Relaxed surfaces of ZnInAsSe (R3m)

Miller indices refer to the conventional cell with roughly a = 4.2 Å, c = 20.6 Å. A slab's termination, or an adsorbate's site, needn't be the most stable one. Unless it was free, the lattice is the bulk crystal's, which may come from another functional.

A (11-20) slab with H added as an adsorbate (4 As, 1 H, 4 In, 4 Se and 4 Zn atoms, net moment 1 μB), relaxed in r2SCAN+rVV10 with the first 8 atoms held:
17
Lattice="7.1764 0 0 -2.4266 6.8083 0 0 0 20.5995" pbc="T T F"
As 2.321 0.747 5.471
Se 4.744 4.333 5.964
In 2.469 3.129 6.417
Zn -2.143 6.721 6.457
In 3.421 0.069 7.752
Se 5.925 0.964 8.039
Zn 5.858 3.489 7.969
As 0.971 4.3 8.138
As 2.261 0.816 10.027
Zn 7.1 0.135 10.124
Se 4.712 4.366 10.065
In 2.247 3.403 10.237
Zn -1.049 3.183 11.637
Se 6.072 0.888 12.204
In 3.466 0.295 12.328
As 0.914 4.409 12.263
H 1.526 3.675 13.431

A (11-20) slab with H added as an adsorbate (4 As, 1 H, 4 In, 4 Se and 4 Zn atoms, net moment 1 μB), relaxed in r2SCAN+rVV10 with the first 8 atoms held:
17
Lattice="7.1764 0 0 -2.4266 6.8083 0 0 0 20.5995" pbc="T T F"
As 2.321 0.747 5.471
Se 4.744 4.333 5.964
In 2.469 3.129 6.417
Zn -2.143 6.721 6.457
In 3.421 0.069 7.752
Se 5.925 0.964 8.039
Zn 5.858 3.489 7.969
As 0.971 4.3 8.138
As 2.247 0.832 10.002
Se 4.705 4.38 10.046
Zn 7.087 0.134 10.127
In 2.244 3.427 10.271
Zn -1.034 3.22 11.629
Se 6.039 0.912 12.171
As 0.911 4.458 12.248
In 3.476 0.303 12.266
H 2.801 1.069 13.659

A (11-20) slab with H added as an adsorbate (4 As, 1 H, 4 In, 4 Se and 4 Zn atoms, net moment 1 μB), relaxed in r2SCAN+rVV10 with the first 8 atoms held:
17
Lattice="7.1764 0 0 -2.4266 6.8083 0 0 0 20.5995" pbc="T T F"
As 2.321 0.747 5.471
Se 4.744 4.333 5.964
In 2.469 3.129 6.417
Zn -2.143 6.721 6.457
In 3.421 0.069 7.752
Se 5.925 0.964 8.039
Zn 5.858 3.489 7.969
As 0.971 4.3 8.138
Zn 0.044 0.079 9.98
As 2.317 0.858 10.036
Se 4.672 4.381 10.044
In 2.132 3.459 10.369
Zn -0.909 3.488 11.614
Se 5.751 1.013 11.81
In 0.712 6.642 12.364
As 1.11 4.046 12.701
H 6.62 0.747 12.966

A (11-20) slab with H added as an adsorbate (4 As, 1 H, 4 In, 4 Se and 4 Zn atoms, net moment 1 μB), relaxed in r2SCAN+rVV10 with the first 8 atoms held:
17
Lattice="7.1764 0 0 -2.4266 6.8083 0 0 0 20.5995" pbc="T T F"
As 2.321 0.747 5.471
Se 4.744 4.333 5.964
In 2.469 3.129 6.417
Zn -2.143 6.721 6.457
In 3.421 0.069 7.752
Se 5.925 0.964 8.039
Zn 5.858 3.489 7.969
As 0.971 4.3 8.138
As 2.236 0.844 10.014
Zn 7.096 0.08 10.114
Se 4.706 4.32 10.077
In 2.222 3.417 10.259
H 0.31 5.181 11.164
Zn -1.047 3.108 11.652
Se 6.077 0.81 12.207
In 3.457 0.353 12.332
As 0.898 4.369 12.336

A (11-20) slab (4 As, 4 In, 4 Se and 4 Zn atoms), relaxed in r2SCAN+rVV10 with the first 8 atoms held:
16
Lattice="7.1764 0 0 -2.4266 6.8083 0 0 0 20.5995" pbc="T T F"
As 2.321 0.747 5.471
Se 4.744 4.333 5.964
In 2.469 3.129 6.417
Zn -2.143 6.721 6.457
In 3.421 0.069 7.752
Se 5.925 0.964 8.039
Zn 5.858 3.489 7.969
As 0.971 4.3 8.138
As 2.18 0.883 9.966
Zn 7.063 0.075 10.129
Se 4.708 4.362 10.058
In 2.206 3.463 10.341
Zn -0.918 3.321 11.635
In 1.26 6.529 11.685
Se 5.956 0.931 12.133
As 1.117 4.143 12.628
